Relaxed point defects in In4Sn3O12 (P-1)

Each is one defect in a periodic cell, named by the atoms that it adds and removes. Nearby atoms may have rearranged, and its site needn't be the most stable one. Unless it was free, the lattice is the bulk crystal's, which may come from another functional.

O in place of one In atom (In23O73Sn18, charge +2, atomic moments summing to 0.8 μB), loosely relaxed in r2SCAN:
114
Lattice="-7.1883 6.1933 -0.009 2.0948 2.4185 -12.0969 -11.3367 -6.1997 -0.0059" pbc="T T T"
O -10.01 -2.846 -11.723
O -7.788 -1.344 -11.712
O -2.659 4.878 -11.66
O -11.001 3.34 -11.607
O -4.867 3.364 -11.592
O -8.804 4.901 -11.648
In -12.89 4.248 -11.493
In -0.568 4.245 -11.49
In -6.753 4.262 -11.465
Sn -5.721 7.534 -11.104
Sn -10.923 1.295 -10.993
Sn -4.767 1.297 -11.008
O -13.007 1.569 -10.978
O -6.845 1.48 -10.911
O -0.602 1.544 -10.813
O -4.38 -0.527 -10.163
O -10.668 -0.577 -10.129
O -5.551 5.753 -10.1
In -8.795 -1.805 -9.967
In -9.716 4.406 -9.863
In -3.669 4.442 -9.89
O -15.751 2.25 -9.8
O -9.611 2.156 -9.646
O -3.519 2.172 -9.599
O -1.364 3.867 -9.47
O -6.419 -2.322 -9.438
O -7.455 3.769 -9.433
Sn -7.697 1.739 -9.054
Sn -13.872 1.864 -9.138
Sn -1.59 1.888 -9.064
O -8.235 -0.286 -8.598
O -14.207 -0.114 -8.628
O -11.974 1.428 -8.566
O -8.754 6.092 -8.546
O -5.849 1.256 -8.436
O 0.532 1.744 -8.365
In -5.392 -0.829 -8.269
In -11.866 -0.709 -8.328
In -6.516 5.308 -8.225
O -10.079 -2.361 -8.041
O -10.688 4.217 -7.986
O -4.623 4.19 -7.996
O -10.153 -3.621 -7.538
In -10.594 2.239 -7.205
In -4.42 2.25 -7.211
O -8.424 1.895 -7.085
O -14.449 2.024 -7.073
O -2.203 2.144 -7.13
Sn -14.891 -0.637 -6.681
Sn -9.589 5.463 -6.651
O -12.874 -1.298 -6.591
O -6.581 -1.251 -6.569
Sn -8.574 -0.489 -6.592
O -10.517 0.075 -6.648
O -4.205 0.174 -6.557
O -7.662 4.692 -6.565
O -5.426 6.272 -6.567
O -8.722 -2.276 -5.568
O -12.19 2.228 -5.645
O -5.899 2.211 -5.576
O -3.627 3.746 -5.553
O -9.79 3.642 -5.548
O -11.163 -3.998 -5.429
Sn -6.786 -3.004 -5.396
Sn -7.768 2.965 -5.382
Sn -1.637 3.139 -5.418
In -12.03 0.154 -4.956
O -14.213 0.297 -4.98
O -1.796 0.255 -4.967
In -5.736 0.152 -4.936
O -7.923 0.431 -4.909
In -6.81 6.301 -4.898
O -11.805 -1.78 -4.174
O -5.584 -1.788 -4.13
O -6.604 4.356 -4.144
In -9.88 -2.965 -3.908
In -10.919 3.187 -3.817
In -4.733 3.199 -3.829
O -10.622 1.06 -3.684
O -7.426 -3.608 -3.525
O -4.488 1.041 -3.519
O -16.852 1.051 -3.519
O -2.251 2.558 -3.505
O -8.397 2.566 -3.436
Sn -14.909 0.582 -3.072
Sn -2.569 0.566 -3.052
Sn -8.754 0.586 -3.011
O -15.118 -1.435 -2.685
O -8.976 -1.425 -2.687
O -9.999 4.753 -2.671
O -0.642 0.203 -2.459
O -12.969 0.223 -2.443
In -12.789 -2.002 -2.255
O -6.837 0.186 -2.347
In -7.614 4.195 -2.254
In -6.628 -2.005 -2.242
O -10.943 -3.219 -1.98
O -11.976 2.945 -1.919
O -5.771 2.941 -1.927
Sn -10.61 -5.078 -1.216
O -9.614 0.845 -1.156
O -15.706 0.852 -1.19
O -3.39 0.79 -1.138
Sn -11.69 1.105 -1.08
Sn -5.479 1.101 -1.106
In -15.83 -1.832 -0.669
In -9.685 -1.833 -0.66
In -3.496 -1.787 -0.618
O -7.582 -2.446 -0.452
O -8.6 3.774 -0.452
O -6.377 5.286 -0.537
O -13.748 -2.465 -0.449
O -11.572 -0.929 -0.441
O -5.37 -0.898 -0.379

O in place of one In atom (In23O73Sn18, charge -2, atomic moments summing to 0.9 μB), loosely relaxed in r2SCAN:
114
Lattice="-7.1883 6.1933 -0.009 2.0948 2.4185 -12.0969 -11.3367 -6.1997 -0.0059" pbc="T T T"
O -9.998 -2.851 -11.67
O -7.779 -1.326 -11.69
O -4.86 3.294 -11.7
O -2.662 4.838 -11.699
O -11.006 3.324 -11.568
O -8.815 4.863 -11.63
In -12.899 4.225 -11.453
In -0.585 4.159 -11.514
In -6.717 4.251 -11.462
O -0.776 1.716 -11.081
Sn -4.733 1.293 -11.036
Sn -10.935 1.278 -10.918
O -13.007 1.548 -10.922
O -6.814 1.516 -10.91
Sn -5.836 7.515 -10.901
O -4.432 -0.537 -10.18
O -5.389 5.606 -10.25
O -10.619 -0.596 -10.084
In -8.761 -1.802 -9.942
O -15.649 2.242 -9.892
In -3.596 4.386 -9.887
In -9.753 4.402 -9.832
O -9.558 2.183 -9.654
O -3.434 2.164 -9.692
O -1.35 3.853 -9.494
O -6.404 -2.323 -9.404
O -7.413 3.843 -9.423
Sn -1.463 1.83 -9.087
Sn -7.642 1.817 -9.029
Sn -13.877 1.866 -9.024
O 0.471 1.273 -8.91
O -14.134 -0.155 -8.68
O -8.07 -0.191 -8.588
O -1.886 -0.126 -8.586
O -11.901 1.42 -8.611
O -5.764 1.344 -8.464
In -5.441 -0.778 -8.267
In -11.897 -0.72 -8.344
In -6.415 5.449 -8.257
O -10.795 4.173 -7.957
O -4.567 4.224 -8.003
O -9.388 -2.259 -7.892
O -10.648 -2.523 -7.533
In -10.569 2.217 -7.184
O -2.173 2.169 -7.162
In -4.364 2.31 -7.187
O -8.405 2.051 -7.112
O -14.415 1.84 -7.046
Sn -14.849 -0.476 -6.681
Sn -9.641 5.472 -6.683
O -6.586 -1.352 -6.577
O -12.878 -1.222 -6.557
Sn -8.576 -0.654 -6.607
O -10.467 0.08 -6.643
O -4.258 0.192 -6.551
O -7.679 4.788 -6.631
O -5.401 6.241 -6.507
O -12.098 2.214 -5.564
O -5.916 2.237 -5.583
O -9.781 3.686 -5.536
O -3.604 3.776 -5.549
O -8.661 -2.288 -5.358
Sn -13.995 3.014 -5.446
Sn -7.755 3.064 -5.412
Sn -1.612 3.145 -5.424
O -11.215 -4.002 -5.311
In -12.01 0.142 -4.956
In -5.797 0.123 -4.955
O -1.844 0.233 -4.983
O -7.962 0.418 -4.979
O -14.192 0.281 -4.873
In -6.81 6.359 -4.941
O -5.613 -1.824 -4.151
O -11.843 -1.752 -4.119
O -6.635 4.403 -4.145
In -9.958 -3.022 -3.884
In -10.943 3.166 -3.837
In -4.732 3.207 -3.844
O -10.636 1.026 -3.633
O -4.514 1.032 -3.597
O -14.546 2.515 -3.476
O -8.398 2.564 -3.465
O -2.302 2.571 -3.498
O -16.857 0.997 -3.424
Sn -2.599 0.568 -3.099
Sn -14.919 0.554 -2.989
Sn -8.761 0.569 -3.048
O -9.01 -1.442 -2.656
O -10.036 4.748 -2.7
O -15.147 -1.462 -2.62
O -6.843 0.181 -2.441
O -0.709 0.204 -2.418
In -6.642 -2.025 -2.27
O -12.993 0.176 -2.331
In -12.829 -2.04 -2.221
In -7.633 4.203 -2.223
O -5.803 2.926 -1.962
O -10.979 -3.256 -1.931
O -11.965 2.893 -1.92
Sn -10.634 -5.134 -1.177
O -9.595 0.841 -1.159
O -3.43 0.872 -1.238
Sn -5.499 1.088 -1.157
O -15.717 0.797 -1.1
Sn -11.674 1.071 -1.039
In -3.518 -1.844 -0.667
In -15.869 -1.836 -0.596
In -9.681 -1.842 -0.638
O -7.585 -2.475 -0.464
O -5.407 -0.945 -0.518
O -6.44 5.243 -0.533
O -13.751 -2.485 -0.394
O -11.558 -0.945 -0.371
O -8.645 3.751 -0.438

O in place of one In atom (In23O73Sn18, charge -4, atomic moments summing to 0.9 μB), loosely relaxed in r2SCAN:
114
Lattice="-7.1883 6.1933 -0.009 2.0948 2.4185 -12.0969 -11.3367 -6.1997 -0.0059" pbc="T T T"
O -15.445 1.646 -11.928
O -4.895 3.39 -11.674
O -2.655 4.921 -11.684
O -8.806 4.989 -11.651
O -10.048 -2.814 -11.562
O -7.745 -1.384 -11.591
O -10.942 3.41 -11.649
In -0.572 4.31 -11.534
In -6.737 4.394 -11.526
In -12.869 4.243 -11.448
Sn -10.864 1.354 -11.093
Sn -4.787 1.336 -11.038
O -6.864 1.514 -10.966
O -0.738 1.606 -10.957
O -12.909 1.645 -10.931
Sn -5.816 7.61 -10.852
O -10.62 -0.46 -10.205
O -4.435 -0.485 -10.157
O -5.506 5.696 -10.19
In -8.808 -1.74 -9.864
In -9.773 4.447 -9.889
In -3.641 4.452 -9.909
O -9.618 2.219 -9.678
O -3.448 2.254 -9.744
O -7.452 3.864 -9.497
O -1.277 3.899 -9.48
O -6.371 -2.329 -9.395
O -15.829 2.302 -9.426
Sn -7.675 1.846 -9.098
Sn -13.843 1.868 -9.071
Sn -1.526 1.89 -9.072
O -14.252 -0.114 -8.712
O -8.035 -0.132 -8.583
O -1.877 -0.093 -8.62
O -5.767 1.404 -8.551
O 0.415 1.402 -8.649
O -11.983 1.371 -8.449
In -11.671 -0.732 -8.32
In -5.486 -0.742 -8.269
In -6.525 5.439 -8.299
O -9.885 -1.928 -7.986
O -10.8 4.224 -7.993
O -4.657 4.247 -8.016
In -9.583 -3.874 -7.166
O -8.43 2.165 -7.193
O -2.303 2.176 -7.182
In -10.604 2.285 -7.18
In -4.437 2.326 -7.187
O -14.548 1.981 -7.1
O -12.855 -1.27 -6.681
Sn -8.676 -0.721 -6.65
Sn -14.826 -0.584 -6.732
O -7.701 4.855 -6.676
Sn -9.673 5.524 -6.71
O -6.615 -1.315 -6.585
O -4.302 0.209 -6.565
O -5.346 6.394 -6.603
O -10.467 0.223 -6.524
O -11.254 -4.079 -5.849
O -8.762 -2.472 -5.617
O -5.966 2.234 -5.638
O -12.139 2.27 -5.572
O -9.812 3.736 -5.56
O -3.636 3.808 -5.593
Sn -7.791 3.097 -5.485
Sn -1.566 3.173 -5.471
Sn -6.829 -3.121 -5.42
O -1.853 0.224 -4.986
O -14.198 0.313 -4.999
O -8.024 0.36 -5.013
In -12.022 0.182 -4.917
In -5.859 0.178 -4.939
In -6.857 6.436 -4.942
O -6.66 4.41 -4.321
O -11.911 -1.74 -4.242
O -5.639 -1.746 -4.157
In -11.001 3.225 -3.853
In -4.746 3.306 -3.85
O -4.506 1.14 -3.662
O -16.813 0.9 -3.569
O -10.653 1.104 -3.593
O -2.224 2.536 -3.612
O -14.383 2.49 -3.511
O -8.373 2.592 -3.543
Sn -14.889 0.566 -3.053
Sn -8.748 0.606 -3.06
Sn -2.65 0.612 -3.113
O -14.894 -1.494 -2.741
O -10.063 4.779 -2.735
O -8.869 -1.329 -2.56
O -6.772 0.289 -2.5
O -12.925 0.212 -2.422
In -7.657 4.284 -2.354
In -12.712 -2.073 -2.329
In -6.739 -1.98 -2.295
O -0.86 0.286 -2.325
O -5.875 5.494 -2.093
O -5.798 2.968 -1.957
O -11.989 3.008 -1.922
O -11.064 -3.3 -1.729
O -3.464 0.872 -1.204
O -15.596 0.992 -1.177
O -9.566 1.089 -1.22
Sn -11.636 1.157 -1.153
Sn -10.599 -5.168 -1.148
Sn -5.521 1.145 -1.13
In -9.692 -1.978 -0.726
In -15.867 -1.734 -0.698
In -3.51 -1.74 -0.675
O -13.759 -2.392 -0.488
O -5.428 -0.869 -0.477
O -11.468 -0.845 -0.452
O -8.549 3.922 -0.486
O -7.556 -2.456 -0.429

Sn in place of one O atom (In24O71Sn19, charge +2), loosely relaxed in r2SCAN:
114
Lattice="-7.1883 6.1933 -0.009 2.0948 2.4185 -12.0969 -11.3367 -6.1997 -0.0059" pbc="T T T"
O -4.837 3.324 -11.668
O -11.02 3.367 -11.676
O -8.786 4.812 -11.706
O -2.656 4.873 -11.632
O -7.757 -1.382 -11.489
In -12.892 4.227 -11.491
In -6.714 4.215 -11.515
In -0.568 4.306 -11.464
O -10.076 -2.895 -11.419
Sn -4.759 1.347 -10.994
Sn -10.981 1.361 -10.96
O -13.066 1.685 -10.965
O -6.836 1.544 -10.917
O -0.713 1.523 -10.92
Sn -5.824 7.482 -10.829
O -4.452 -0.517 -10.277
O -10.61 -0.499 -10.185
O -5.419 5.617 -10.179
In -9.769 4.431 -9.907
In -3.566 4.43 -9.819
In -8.796 -1.789 -9.736
O -9.576 2.229 -9.724
O -3.425 2.218 -9.678
O -15.765 2.217 -9.588
O -7.428 3.846 -9.488
O -6.372 -2.325 -9.381
O -1.262 3.865 -9.426
Sn -1.501 1.845 -9.05
Sn -7.654 1.854 -9.072
Sn -13.83 1.882 -9.035
O -14.169 -0.096 -8.596
O -7.999 -0.133 -8.634
O -11.903 1.381 -8.61
O -5.739 1.37 -8.564
O 0.443 1.376 -8.614
O -9.017 6.051 -8.606
In -11.653 -0.756 -8.291
In -5.452 -0.754 -8.302
In -6.484 5.372 -8.343
O -10.794 4.215 -8.009
O -9.813 -1.933 -7.877
O -4.581 4.222 -7.94
In -9.594 -3.891 -7.184
O -8.427 2.029 -7.187
In -10.598 2.278 -7.231
In -4.397 2.272 -7.223
O -14.607 2.185 -7.104
O -2.249 2.16 -7.146
Sn -14.803 -0.62 -6.686
Sn -8.597 -0.493 -6.704
O -7.634 4.709 -6.682
Sn -9.646 5.456 -6.707
O -5.308 6.402 -6.694
O -12.794 -1.247 -6.594
O -6.592 -1.223 -6.56
O -4.244 0.19 -6.57
O -10.47 0.239 -6.502
O -11.199 -4.048 -5.661
O -12.091 2.267 -5.584
O -5.878 2.27 -5.622
O -9.75 3.664 -5.578
Sn -6.683 -3.016 -5.48
O -8.705 -2.232 -5.501
Sn -1.615 3.2 -5.518
O -3.579 3.837 -5.47
Sn -7.792 2.906 -5.426
In -6.832 6.087 -5.231
O -7.916 0.591 -5.055
O -1.78 0.153 -4.971
O -14.178 0.418 -4.999
In -12.013 0.202 -4.906
In -5.73 0.193 -4.948
O -6.722 4.295 -4.158
O -5.516 -1.751 -4.145
O -11.882 -1.725 -4.107
O -16.822 0.678 -3.852
In -10.839 3.201 -3.838
In -4.825 3.268 -3.85
O -4.39 1.171 -3.649
O -1.907 2.459 -3.553
In -11.038 -3.993 -3.466
O -7.42 -3.471 -3.508
Sn -9.185 -2.11 -3.537
O -10.708 1.056 -3.47
O -8.485 2.571 -3.425
Sn -14.987 0.608 -3.101
Sn -2.562 0.568 -3.07
Sn -8.711 0.598 -3.048
O -15.118 -1.451 -2.665
O -9.942 4.79 -2.646
O -6.727 0.229 -2.451
O -13.088 0.326 -2.418
O -0.577 0.311 -2.347
In -12.94 -1.881 -2.218
In -6.354 -1.938 -2.159
In -7.654 4.22 -2.222
O -11.878 2.966 -1.932
O -5.806 2.984 -1.912
O -11.28 -3.321 -1.477
O -15.881 0.932 -1.259
O -3.388 0.907 -1.185
Sn -11.629 1.089 -1.158
O -9.538 0.66 -1.144
Sn -5.466 1.142 -1.076
Sn -10.722 -5.159 -0.756
O -7.729 -2.363 -0.623
In -15.902 -1.824 -0.609
In -10.642 4.352 -0.607
O -11.636 -0.898 -0.5
O -13.844 -2.386 -0.408
In -9.817 -1.889 -0.434
O -5.361 -0.938 -0.437
O -8.592 3.729 -0.43
O -6.449 5.245 -0.309

Sn in place of one O atom (In24O71Sn19, charge +4), loosely relaxed in r2SCAN:
114
Lattice="-7.1883 6.1933 -0.009 2.0948 2.4185 -12.0969 -11.3367 -6.1997 -0.0059" pbc="T T T"
O -11.007 3.335 -11.655
O -4.852 3.338 -11.732
O -8.82 4.891 -11.66
O -2.627 4.881 -11.625
O -10.021 -2.863 -11.466
O -7.739 -1.362 -11.528
In -12.877 4.219 -11.456
In -6.708 4.279 -11.478
In -0.564 4.264 -11.444
Sn -4.736 1.308 -11.071
O -6.804 1.586 -10.984
O -0.714 1.635 -11.008
O -13.046 1.659 -10.952
Sn -10.944 1.326 -10.946
Sn -5.822 7.496 -10.9
O -4.468 -0.516 -10.183
O -5.407 5.638 -10.196
O -10.631 -0.535 -10.131
In -9.824 4.438 -9.898
In -8.787 -1.795 -9.782
O -3.444 2.212 -9.774
In -3.576 4.406 -9.838
O -15.796 2.183 -9.551
O -9.603 2.231 -9.633
O -7.436 3.851 -9.472
O -6.424 -2.347 -9.362
O -1.273 3.835 -9.379
Sn -1.552 1.803 -9.141
Sn -7.643 1.87 -9.148
Sn -13.828 1.852 -9.03
O -7.986 -0.102 -8.77
O 0.387 1.337 -8.67
O -11.924 1.365 -8.579
O -9.029 6.022 -8.65
O -14.129 -0.14 -8.537
O -5.807 1.362 -8.51
In -6.475 5.368 -8.366
In -5.508 -0.769 -8.277
In -11.691 -0.79 -8.243
O -10.831 4.227 -7.978
O -4.597 4.178 -7.962
O -9.69 -1.917 -7.795
In -9.579 -3.959 -7.363
O -2.376 1.969 -7.233
In -4.538 2.244 -7.153
In -10.613 2.294 -7.242
O -8.411 1.883 -7.059
O -14.631 2.207 -7.058
Sn -8.602 -0.294 -6.868
Sn -14.792 -0.72 -6.674
Sn -2.516 -0.633 -6.729
O -7.653 4.779 -6.688
O -5.279 6.376 -6.734
O -12.77 -1.433 -6.486
O -6.766 -1.258 -6.527
O -10.53 0.211 -6.546
O -4.367 0.151 -6.518
O -11.163 -4.004 -5.729
O -12.025 2.211 -5.567
Sn -1.721 2.933 -5.631
O -9.765 3.778 -5.58
O -6.055 2.163 -5.517
Sn -13.773 3.108 -5.483
O -3.66 3.687 -5.534
Sn -7.815 3.111 -5.44
In -6.785 6.164 -5.265
O -14.127 0.277 -5.003
O -1.759 0.352 -5.034
O -8.212 -0.034 -4.816
In -11.971 0.138 -4.846
In -5.798 0.163 -4.816
Sn -9.239 -1.944 -4.402
O -5.516 -1.785 -4.152
O -6.668 4.405 -4.167
O -11.345 -1.727 -3.946
O -16.771 0.88 -3.926
O -4.299 1.213 -3.754
In -10.835 3.206 -3.83
In -4.826 3.268 -3.81
O -7.441 -3.524 -3.635
O -1.858 2.607 -3.584
In -11.055 -3.96 -3.535
O -10.618 1.068 -3.502
O -8.41 2.612 -3.519
Sn -14.948 0.611 -3.118
Sn -2.538 0.609 -3.067
Sn -8.691 0.723 -2.897
O -15.085 -1.435 -2.676
O -9.889 4.814 -2.681
O -6.679 0.315 -2.575
O -8.844 -1.328 -2.532
O -13.001 0.304 -2.491
O -0.549 0.392 -2.392
In -6.533 -1.981 -2.219
In -12.813 -1.837 -2.173
In -7.623 4.278 -2.22
O -11.92 2.974 -1.957
O -5.802 3.005 -1.911
O -11.032 -3.274 -1.635
O -15.815 0.926 -1.28
O -3.383 0.988 -1.237
O -9.554 0.901 -1.105
Sn -11.642 1.135 -1.111
Sn -5.466 1.156 -1.076
Sn -10.643 -5.123 -0.798
In -9.673 -1.864 -0.58
In -15.847 -1.822 -0.611
In -3.49 -1.836 -0.641
O -7.569 -2.478 -0.477
O -11.554 -0.882 -0.479
O -5.373 -0.899 -0.548
O -13.766 -2.403 -0.408
O -8.597 3.786 -0.444
O -6.413 5.272 -0.355

Sn in place of one O atom (In24O71Sn19, charge +6), loosely relaxed in r2SCAN:
114
Lattice="-7.1883 6.1933 -0.009 2.0948 2.4185 -12.0969 -11.3367 -6.1997 -0.0059" pbc="T T T"
O -7.781 -1.313 -11.765
O -4.835 3.344 -11.768
O -11.078 3.292 -11.702
O -2.647 4.835 -11.652
O -8.83 4.873 -11.729
O -9.998 -2.83 -11.626
In -5.724 -1.914 -11.515
In -6.696 4.309 -11.532
In -0.595 4.195 -11.445
Sn -4.687 1.32 -11.18
Sn -10.959 1.259 -10.996
O -6.734 1.547 -11.027
Sn -5.799 7.556 -10.959
O -13.026 1.478 -10.855
O -0.699 1.63 -10.948
O -4.45 -0.504 -10.28
O -5.464 5.714 -10.171
O -10.72 -0.621 -10.067
In -8.811 -1.769 -10.049
In -9.781 4.447 -9.931
In -3.66 4.41 -9.882
O -9.643 2.237 -9.758
O -3.595 2.14 -9.623
O -6.434 -2.322 -9.485
O -15.886 2.345 -9.497
O -7.43 3.857 -9.538
O -1.396 3.839 -9.398
Sn -7.701 1.884 -9.324
Sn -1.568 1.833 -9.076
O -8.246 -0.112 -8.977
Sn -13.872 1.891 -9.031
O -8.98 6.032 -8.661
O -14.234 -0.128 -8.576
O 0.367 1.457 -8.532
In -5.341 -0.876 -8.355
O -11.973 1.4 -8.425
In -11.951 -0.7 -8.318
In -6.563 5.434 -8.335
O -6.197 1.127 -8.13
O -4.703 4.146 -8.003
O -10.74 4.208 -8.013
In -9.554 -4.033 -7.212
O -2.279 2.042 -7.154
O -8.478 2.082 -7.169
In -4.504 2.211 -7.226
In -10.639 2.29 -7.161
O -14.612 2.135 -7.111
Sn -8.013 0.098 -7.035
O -10.114 -0.201 -6.815
O -6.616 -1.31 -6.666
Sn -2.449 -0.63 -6.714
Sn -3.584 5.403 -6.697
O -4.293 0.164 -6.56
O -7.671 4.829 -6.63
O -5.377 6.32 -6.612
O -12.841 -1.288 -6.498
O -11.072 -4.011 -5.564
O -8.9 -2.538 -5.604
O -12.171 2.177 -5.554
O -3.634 3.647 -5.563
O -9.794 3.724 -5.597
Sn -6.807 -3.038 -5.474
O -6.031 2.162 -5.533
Sn -1.6 3.008 -5.496
Sn -7.778 3.154 -5.422
O -14.479 0.242 -4.981
O -7.992 0.224 -4.98
O -1.82 0.323 -4.997
In -6.865 6.277 -5.006
Sn -9.82 -0.853 -4.915
In -5.682 0.151 -4.842
In -12.44 0.253 -4.73
O -11.582 -1.703 -4.274
O -5.623 -1.832 -4.216
O -6.641 4.384 -4.162
O -10.439 0.885 -3.982
In -10.863 3.191 -3.882
In -9.809 -3.409 -3.773
In -4.778 3.242 -3.83
O -7.504 -3.681 -3.553
O -16.916 0.749 -3.468
O -4.412 1.145 -3.547
O -8.465 2.63 -3.491
O -2.026 2.585 -3.545
Sn -2.529 0.609 -3.054
O -9.054 -1.332 -2.981
Sn -14.978 0.457 -2.997
Sn -8.59 0.738 -2.882
O -10.036 4.789 -2.727
O -15.064 -1.539 -2.611
O -12.933 0.185 -2.568
O -6.715 0.182 -2.508
In -6.513 -2.081 -2.308
O -0.676 0.186 -2.338
In -12.759 -2.067 -2.223
In -7.607 4.237 -2.218
O -11.915 2.812 -2.077
O -10.889 -3.27 -1.987
O -5.825 2.968 -1.934
O -9.614 0.796 -1.181
O -3.365 0.859 -1.177
Sn -5.419 1.13 -1.156
Sn -10.633 -5.146 -1.107
O -15.722 0.785 -1.148
Sn -11.712 1.075 -1.045
In -9.674 -1.817 -0.739
In -3.453 -1.795 -0.678
O -7.624 -2.417 -0.619
In -15.852 -1.868 -0.58
O -5.354 -0.959 -0.571
O -11.567 -0.951 -0.501
O -8.608 3.78 -0.457
O -13.729 -2.478 -0.406
O -6.383 5.283 -0.351

Sn in place of one O atom (In24O71Sn19, charge +3, atomic moments summing to 0.8 μB), loosely relaxed in r2SCAN:
114
Lattice="-7.1883 6.1933 -0.009 2.0948 2.4185 -12.0969 -11.3367 -6.1997 -0.0059" pbc="T T T"
O -4.833 3.321 -11.69
O -11.027 3.36 -11.678
O -8.776 4.8 -11.702
O -2.65 4.861 -11.635
O -10.051 -2.876 -11.453
O -7.765 -1.343 -11.501
In -12.892 4.247 -11.479
In -6.706 4.203 -11.495
In -0.572 4.28 -11.454
Sn -4.738 1.341 -11.009
O -13.064 1.659 -10.967
Sn -10.983 1.351 -10.945
O -6.81 1.582 -10.894
O -0.699 1.554 -10.943
Sn -5.81 7.485 -10.859
O -4.446 -0.518 -10.261
O -10.626 -0.508 -10.18
O -5.415 5.619 -10.188
In -9.771 4.427 -9.895
In -8.797 -1.781 -9.752
In -3.565 4.426 -9.821
O -9.572 2.229 -9.713
O -3.425 2.217 -9.694
O -15.768 2.211 -9.598
O -7.434 3.848 -9.466
O -6.385 -2.326 -9.392
O -1.267 3.859 -9.41
Sn -1.504 1.838 -9.065
Sn -13.829 1.877 -9.039
Sn -7.653 1.854 -9.047
O -14.144 -0.11 -8.587
O -8.003 -0.133 -8.639
O -11.9 1.389 -8.607
O 0.433 1.368 -8.619
O -9.022 6.05 -8.61
O -5.752 1.359 -8.525
In -6.482 5.38 -8.353
In -11.664 -0.753 -8.286
In -5.463 -0.762 -8.289
O -10.799 4.22 -7.994
O -9.815 -1.928 -7.893
O -4.581 4.222 -7.94
In -9.59 -3.889 -7.219
O -2.273 2.13 -7.159
In -10.608 2.282 -7.214
In -4.421 2.273 -7.207
O -8.427 1.986 -7.134
O -14.606 2.168 -7.105
Sn -14.8 -0.619 -6.687
Sn -8.615 -0.496 -6.714
O -7.639 4.723 -6.677
Sn -9.655 5.483 -6.705
O -5.301 6.407 -6.707
O -12.784 -1.264 -6.552
O -6.621 -1.237 -6.551
O -10.49 0.232 -6.502
O -4.259 0.191 -6.537
O -11.202 -4.046 -5.67
O -12.1 2.261 -5.561
O -5.91 2.258 -5.588
Sn -1.628 3.165 -5.553
O -9.756 3.692 -5.573
Sn -6.707 -3.038 -5.468
O -8.744 -2.27 -5.524
O -3.584 3.82 -5.474
Sn -7.794 2.963 -5.427
In -6.804 6.089 -5.257
O -1.762 0.183 -4.958
O -14.17 0.396 -4.987
O -7.958 0.491 -4.986
In -12.006 0.19 -4.89
In -5.762 0.175 -4.942
O -11.694 -1.766 -4.065
O -5.542 -1.765 -4.133
O -6.691 4.338 -4.147
O -16.809 0.762 -3.882
In -10.861 3.214 -3.847
In -4.819 3.26 -3.837
Sn -9.281 -2.065 -3.602
O -4.428 1.148 -3.619
O -1.943 2.499 -3.557
In -11.124 -4.076 -3.504
O -7.477 -3.473 -3.501
O -10.666 1.058 -3.496
O -8.457 2.629 -3.442
Sn -14.983 0.618 -3.092
Sn -2.591 0.566 -3.068
Sn -8.7 0.694 -3.023
O -15.122 -1.435 -2.658
O -9.941 4.79 -2.648
O -13.049 0.312 -2.462
O -6.788 0.19 -2.441
O -0.587 0.363 -2.34
In -6.386 -1.983 -2.164
In -12.919 -1.866 -2.209
In -7.633 4.254 -2.211
O -11.881 2.944 -1.939
O -5.81 2.97 -1.916
O -11.109 -3.268 -1.596
O -15.853 0.947 -1.25
O -3.389 0.915 -1.192
O -9.54 0.62 -1.143
Sn -11.644 1.084 -1.132
Sn -5.469 1.128 -1.092
Sn -10.679 -5.127 -0.765
O -7.714 -2.357 -0.586
In -15.888 -1.848 -0.603
In -10.642 4.341 -0.612
O -11.639 -0.91 -0.488
O -5.356 -0.944 -0.473
O -13.817 -2.414 -0.421
In -9.78 -1.826 -0.415
O -8.591 3.723 -0.437
O -6.437 5.258 -0.351
